Relaxed crystal structures

Ag2CdSiS4 (I-42m), relaxed in HSEsol:
{"group": "I-42m", "cell": {"a": 5.5, "c": 11.443}, "sites": [["Ag", "4d", 0, 0.5, 0.25], ["Cd", "2a", 0, 0, 0], ["Si", "2b", 0, 0, 0.5], ["S", "8i", 0.2183, 0.2183, 0.3879]]}
